Relaxed surfaces of Zr4NbC5 (I4/mmm)

Miller indices refer to the conventional cell with roughly a = 3.3 Å, c = 23.3 Å. A slab's termination, or an adsorbate's site, needn't be the most stable one. Unless it was free, the lattice is the bulk crystal's, which may come from another functional.

A (110) slab with C3NbZr4 beyond the crystal's formula (C48Nb10Zr40), relaxed in r2SCAN:
98
Lattice="9.3339 0 0 -2.3335 11.6381 0 0 0 24.3339" pbc="T T F"
C -0.01 2.153 7.479
C 4.676 2.167 7.482
C 2.338 4.64 7.46
C 6.997 4.575 7.471
C -0.004 6.999 7.46
C 4.67 7.063 7.471
C 2.344 9.485 7.479
C 6.992 9.472 7.482
C 2.333 0 7.639
Zr 2.333 2.34 7.577
Zr 6.998 2.342 7.556
Zr 0.006 4.653 7.555
Zr 4.659 4.656 7.555
Zr 2.327 6.985 7.555
Zr 7.008 6.982 7.555
Zr 0 9.298 7.577
Zr 4.669 9.296 7.556
Nb 0.208 0 7.781
Nb 4.459 0 7.781
C 7 2.238 9.797
C 2.333 2.276 9.829
C -0.001 4.642 9.783
C 4.668 4.648 9.778
Zr 2.332 4.651 9.836
Zr 7.001 4.65 9.834
Zr 0.001 6.987 9.836
C 2.334 6.996 9.783
Zr 4.666 6.988 9.834
C 7 6.99 9.778
C 0 9.362 9.829
C 4.667 9.4 9.797
C 0.008 -0.001 9.861
Nb 2.333 0 9.944
C 4.659 0.001 9.861
Zr -0.003 2.322 9.864
Zr 4.669 2.322 9.864
Zr 2.337 9.317 9.864
Zr 6.998 9.316 9.864
Nb 7 0 10.01
C 7 0 12.122
Nb 0 0 12.167
C 2.333 0 12.212
Nb 4.667 0 12.167
C 0 2.27 12.167
Zr 2.333 2.336 12.16
C 4.667 2.27 12.167
Zr 7 2.336 12.174
Zr 0 4.654 12.168
C 2.333 4.65 12.169
Zr 4.667 4.654 12.166
C 7 4.65 12.165
C 0 6.988 12.169
Zr 2.333 6.984 12.168
C 4.667 6.988 12.165
Zr 7 6.984 12.166
Zr 0 9.302 12.16
Zr 4.667 9.302 12.174
C 2.334 9.368 12.167
C 7.001 9.368 12.167
Nb 2.333 0 14.324
Nb 7 0 14.39
C 4.675 -0.001 14.473
C 9.326 0.001 14.473
C 2.333 2.238 14.537
Zr 0.002 2.322 14.47
Zr 4.664 2.322 14.47
C 7 2.276 14.504
Zr 2.334 4.65 14.5
Zr 6.999 4.651 14.498
Zr -0.001 6.988 14.5
Zr 4.668 6.987 14.498
Zr 2.331 9.316 14.47
Zr 7.004 9.317 14.47
C 0 9.4 14.537
C 4.667 9.362 14.504
C 0.001 4.648 14.556
C 4.666 4.642 14.551
C 2.333 6.99 14.556
C 7.001 6.996 14.551
Nb 4.875 0 16.553
Nb 9.126 0 16.553
C 7 0 16.694
Zr 2.331 2.342 16.778
Zr 7 2.34 16.756
Zr -0.008 4.656 16.779
Zr 4.673 4.653 16.779
Zr 2.341 6.982 16.779
Zr 6.994 6.985 16.779
Zr 0.002 9.296 16.778
Zr 4.667 9.298 16.756
C 0.009 2.167 16.852
C 4.657 2.153 16.855
C 2.33 4.575 16.863
C 7.005 4.64 16.874
C 4.663 6.999 16.874
C 0.003 7.063 16.863
C 2.325 9.472 16.852
C 7.011 9.485 16.855

A (110) slab with C2 beyond the crystal's formula (C52Nb10Zr40), relaxed in r2SCAN:
102
Lattice="9.3339 0 0 -2.3335 11.6381 0 0 0 29.0009" pbc="T T F"
C 2.332 7.345 8.631
C -0.011 4.636 9.798
C 4.678 4.636 9.796
C 2.334 6.925 9.846
Zr -0.086 6.995 9.85
Zr 4.753 6.994 9.846
C 7.001 7 9.806
C 2.329 2.25 9.856
C 7.005 2.229 9.854
Zr -0.01 2.276 9.93
Zr 4.677 2.266 9.923
Zr 2.335 4.528 9.88
Zr 7 4.612 9.891
Zr 6.999 9.397 9.927
C -0.022 9.465 9.861
Zr 2.335 9.473 9.882
C 4.688 9.462 9.858
C 0.004 0.015 9.985
C 4.667 0.019 9.964
Nb 2.306 0.014 10.12
Nb 7.023 0.021 10.121
C 2.335 4.641 12.101
C 6.999 4.644 12.119
C -0.003 6.992 12.082
C 4.67 6.99 12.081
C 2.335 9.37 12.125
C 6.999 9.375 12.15
C 2.331 0.004 12.186
C 7.002 0.006 12.191
C -0.003 2.269 12.162
Zr 2.332 2.314 12.231
C 4.669 2.262 12.156
Zr 7.001 2.328 12.227
Zr -0.003 4.643 12.173
Zr 4.67 4.641 12.166
Zr 2.334 6.982 12.193
Zr 7 6.992 12.174
Zr 0.003 9.316 12.195
Zr 4.664 9.312 12.192
Nb 4.674 0.012 12.256
Nb 9.326 0.013 12.271
C 0.003 0.001 14.505
Nb 2.333 0 14.5
Nb 7 0 14.5
Zr -0.001 2.322 14.521
C 2.334 2.277 14.509
Zr 4.668 2.32 14.511
C 7 2.274 14.509
Zr 2.333 4.65 14.506
C -0.001 4.656 14.493
C 4.668 4.653 14.499
Zr 7.001 4.655 14.51
Zr 0 6.988 14.495
C 2.334 6.983 14.508
Zr 4.666 6.983 14.491
C 7 6.985 14.502
Zr 2.334 9.316 14.479
Zr 7 9.318 14.49
C -0.001 9.361 14.492
C 4.667 9.364 14.492
C 2.33 11.637 14.496
Nb 2.341 11.625 16.73
Nb 6.993 11.626 16.745
Zr 2.33 2.322 16.806
Zr 7.003 2.326 16.809
Zr 4.667 4.646 16.827
Zr 0 4.656 16.808
Zr 2.337 6.995 16.828
Zr 6.997 6.997 16.835
Zr 0.002 9.324 16.77
Zr 4.666 9.31 16.774
C 2.336 9.369 16.839
C 6.999 9.376 16.845
C 0.002 11.634 16.815
C 4.666 11.632 16.81
C -0.001 2.268 16.876
C 4.668 2.263 16.851
C 2.337 4.646 16.919
C 6.998 4.648 16.92
C -0.001 6.997 16.9
C 4.668 6.994 16.882
Nb 0.028 11.624 18.881
Nb 4.644 11.617 18.879
C 2.329 11.623 19.016
C 7.001 11.619 19.037
Zr -0.001 2.165 19.119
C 2.355 2.173 19.14
Zr 4.668 2.241 19.074
C 6.979 2.176 19.143
Zr 4.668 7.026 19.11
Zr -0.001 7.11 19.121
C 0.005 9.388 19.144
Zr 2.343 9.362 19.071
C 4.662 9.409 19.147
Zr 6.991 9.372 19.078
Zr 2.419 4.643 19.151
C 4.667 4.638 19.195
Zr 6.915 4.644 19.155
C 0 4.713 19.155
C 2.344 7.002 19.203
C 6.989 7.002 19.205
C 0.001 4.293 20.37
